Relaxed surfaces of PbSnO3 (R-3)

Miller indices refer to the conventional cell with roughly a = 5.5 Å, c = 19.1 Å. A slab's termination, or an adsorbate's site, needn't be the most stable one. Unless it was free, the lattice is the bulk crystal's, which may come from another functional.

A (0001) slab with H added as an adsorbate (1 H, 12 O, 4 Pb and 4 Sn atoms, net moment 1 μB), relaxed in r2SCAN with the first 11 atoms held:
21
Lattice="5.4313 0 0 -2.7156 4.7036 0 0 0 25.7175" pbc="T T F"
Pb 0 0 5.986
O 1.953 0.001 7.105
O 4.454 1.691 7.105
O 1.74 3.012 7.105
Sn 2.716 1.568 8.226
Sn 0 3.136 8.22
O 0.983 1.707 9.347
O -1.729 2.998 9.347
O 0.746 4.702 9.347
Pb 0 0 10.459
Pb 0 3.136 12.758
O 4.488 1.39 13.841
O 1.984 3.085 13.84
O 1.726 0.141 13.879
Sn 2.777 1.554 14.972
Sn 2.696 4.643 14.98
O 3.687 0.122 16.1
O 0.971 1.456 16.095
O 3.482 3.135 16.101
H 1.152 1.148 17.014
Pb -0.285 3.629 17.625

A (0001) slab with H added as an adsorbate (1 H, 12 O, 4 Pb and 4 Sn atoms, net moment 1 μB), relaxed in r2SCAN with the first 11 atoms held:
21
Lattice="5.4313 0 0 -2.7156 4.7036 0 0 0 25.7175" pbc="T T F"
Pb 0 0 5.986
O 1.953 0.001 7.105
O 4.454 1.691 7.105
O 1.74 3.012 7.105
Sn 2.716 1.568 8.226
Sn 0 3.136 8.22
O 0.983 1.707 9.347
O -1.729 2.998 9.347
O 0.746 4.702 9.347
Pb 0 0 10.459
Pb 0 3.136 12.758
O 1.73 0.136 13.874
O 4.45 1.429 13.874
O 1.968 3.137 13.868
Sn 0.001 0 15
Sn 2.716 1.567 14.993
O 3.695 0.128 16.116
O 0.982 1.441 16.116
O 3.45 3.134 16.117
Pb 0.036 3.135 17.225
H 1.395 3.146 18.867

A (0001) slab (12 O, 4 Pb and 4 Sn atoms), relaxed in HSE06+D4 with the first 11 atoms held:
20
Lattice="5.4313 0 0 -2.7156 4.7036 0 0 0 25.7175" pbc="T T F"
Pb 0 0 5.986
O 1.953 0.001 7.105
O 4.454 1.691 7.105
O 1.74 3.012 7.105
Sn 2.716 1.568 8.226
Sn 0 3.136 8.22
O 0.983 1.707 9.347
O -1.729 2.998 9.347
O 0.746 4.702 9.347
Pb 0 0 10.459
Pb 0 3.136 12.758
O 1.729 0.136 13.857
O 4.449 1.429 13.857
O 1.969 3.138 13.857
Sn 0 0 14.974
Sn 2.716 1.568 14.966
O 3.689 0.122 16.075
O 0.977 1.447 16.075
O 3.481 3.134 16.075
Pb 0 3.136 17.182

A (0001) slab with H added as an adsorbate (1 H, 12 O, 4 Pb and 4 Sn atoms), relaxed in HSE06+D4 with the first 11 atoms held:
21
Lattice="5.4313 0 0 -2.7156 4.7036 0 0 0 25.7175" pbc="T T F"
Pb 0 0 5.986
O 1.953 0.001 7.105
O 4.454 1.691 7.105
O 1.74 3.012 7.105
Sn 2.716 1.568 8.226
Sn 0 3.136 8.22
O 0.983 1.707 9.347
O -1.729 2.998 9.347
O 0.746 4.702 9.347
Pb 0 0 10.459
Pb 0 3.136 12.758
O 4.485 1.384 13.822
O 1.99 3.086 13.819
O 1.724 0.145 13.866
Sn 2.778 1.555 14.943
Sn 2.695 4.643 14.956
O 3.692 0.127 16.059
O 0.972 1.456 16.051
O 3.476 3.133 16.059
H 1.094 1.253 17.003
Pb -0.283 3.624 17.563
